Relaxed surfaces of SiCd6Te8 (F-43m)

Miller indices refer to the conventional cell with roughly a = 12.7 Å. A slab's termination, or an adsorbate's site, needn't be the most stable one. Unless it was free, the lattice is the bulk crystal's, which may come from another functional.

A (110) slab (18 Cd, 3 Si and 24 Te atoms), relaxed in r2SCAN+rVV10:
45
Lattice="8.9281 0 0 0 12.6262 0 0 0 28.4041" pbc="T T F"
Te 0 7.646 7.133
Te 4.464 7.563 7.68
Cd 2.079 9.057 8.184
Cd 6.849 9.057 8.184
Te 2.546 11.362 9.572
Te 6.382 11.362 9.572
Te 2.416 4.811 9.67
Te 6.512 4.811 9.67
Cd 0 6.48 9.741
Si 4.464 6.287 9.852
Cd 0 12.08 10.171
Te 4.464 1.442 11.642
Cd 2.092 9.597 11.722
Cd 6.836 9.597 11.722
Te 4.464 7.889 11.89
Te 0 1.554 12.151
Cd 2.508 3.32 12.15
Cd 6.42 3.32 12.15
Te 0 7.861 12.153
Si 0 0.068 14.202
Cd 4.464 0.509 14.202
Te 1.907 5.041 14.202
Te 7.021 5.041 14.202
Cd 4.464 6.031 14.202
Te 2.114 11.238 14.202
Te 6.815 11.238 14.202
Te 0 1.554 16.253
Cd 2.508 3.32 16.254
Cd 6.42 3.32 16.254
Te 0 7.861 16.251
Te 4.464 7.889 16.514
Cd 2.092 9.597 16.682
Cd 6.836 9.597 16.682
Te 4.464 1.442 16.762
Cd 0 12.08 18.233
Si 4.464 6.287 18.553
Te 2.416 4.811 18.734
Te 6.512 4.811 18.734
Cd 0 6.48 18.663
Te 2.546 11.362 18.832
Te 6.382 11.362 18.832
Cd 2.079 9.057 20.22
Cd 6.849 9.057 20.22
Te 4.464 7.563 20.724
Te 0 7.646 21.271

A (331) slab (24 Cd, 4 Si and 32 Te atoms), relaxed in r2SCAN+rVV10 with the first 28 atoms held:
60
Lattice="8.9281 0 0 4.464 19.4583 0 0 0 28.03" pbc="T T F"
Cd 8.928 0.681 11.51
Te 4.464 9.085 11.674
Te 7.012 19.164 11.74
Te 10.844 19.164 11.74
Te 8.928 9.072 12.15
Cd 4.464 14.68 12.797
Si 8.928 14.338 12.878
Te 4.464 2.782 12.983
Cd 2.481 4.666 13.12
Cd 6.447 4.666 13.12
Te 6.84 12.901 13.216
Te 11.016 12.901 13.216
Te 8.928 3.006 13.403
Cd 6.447 17.865 14.084
Cd 11.409 17.865 14.084
Cd 4.464 7.85 14.407
Te 1.916 6.874 14.637
Te 7.012 6.874 14.637
Te 8.928 16.254 14.571
Te 4.464 16.241 15.047
Cd 4.464 2.391 15.693
Si 8.928 2.048 15.774
Te 8.928 9.951 15.88
Cd 6.945 11.834 16.016
Cd 10.911 11.834 16.016
Te 2.088 0.611 16.113
Te 6.84 0.611 16.113
Te 4.464 10.175 16.3
Te 8.928 7.79 7.227
Te 4.464 7.746 7.666
Cd 6.793 9.334 7.874
Cd 11.063 9.334 7.874
Te 6.353 11.906 8.726
Te 11.503 11.906 8.726
Cd 8.928 12.566 9.042
Te 4.464 15.055 9.985
Si 4.464 7.017 10.097
Cd 8.928 7.212 10.056
Te 2.409 5.58 10.306
Te 6.519 5.58 10.306
Te 8.928 15.184 10.495
Cd 6.46 16.755 10.682
Cd 11.396 16.755 10.682
Cd 6.867 10.642 11.23
Cd 10.989 10.642 11.23
Cd 2.372 5.491 17.011
Cd 6.556 5.491 17.011
Cd 8.928 14.633 17.082
Te 8.928 3.836 17.53
Te 6.366 14.055 17.656
Te 11.49 14.055 17.656
Te 4.464 3.937 17.942
Si 4.464 8.996 18.601
Cd 8.928 9.199 18.601
Te 2.405 7.62 19.066
Te 6.524 7.62 19.066
Cd 6.793 12.112 19.561
Cd 11.063 12.112 19.561
Te 4.464 10.757 20.432
Te 8.928 11.011 20.828

A (111) slab (12 Cd, 2 Si and 16 Te atoms), relaxed in r2SCAN+rVV10 with the first 15 atoms held:
30
Lattice="8.9281 0 0 -4.464 7.7319 0 0 0 26.4096" pbc="T T F"
Cd 4.464 0.287 10.428
Cd 2.481 3.722 10.428
Cd 6.447 3.722 10.428
Si 0 0 10.632
Te 0 2.411 11.484
Te -2.376 6.526 11.484
Te 2.376 6.526 11.484
Te 4.464 2.577 11.93
Cd 0 2.29 14.48
Cd -2.481 6.587 14.48
Cd 2.481 6.587 14.48
Te 2.548 1.471 15.059
Te 6.38 1.471 15.059
Te 4.464 4.79 15.059
Te 0 5.155 15.364
Te -1.898 4.059 7.634
Te 1.898 4.059 7.634
Te 0 7.346 7.634
Cd 2.469 1.425 7.676
Cd 6.459 1.425 7.676
Cd 4.464 4.881 7.676
Te 0 0 8.036
Cd 2.109 1.218 17.831
Cd 6.819 1.218 17.831
Cd 4.464 5.297 17.831
Si 0 5.155 17.942
Te -2.048 3.972 18.863
Te 2.048 3.972 18.863
Te 0 7.52 18.863
Te 0 0 19.145
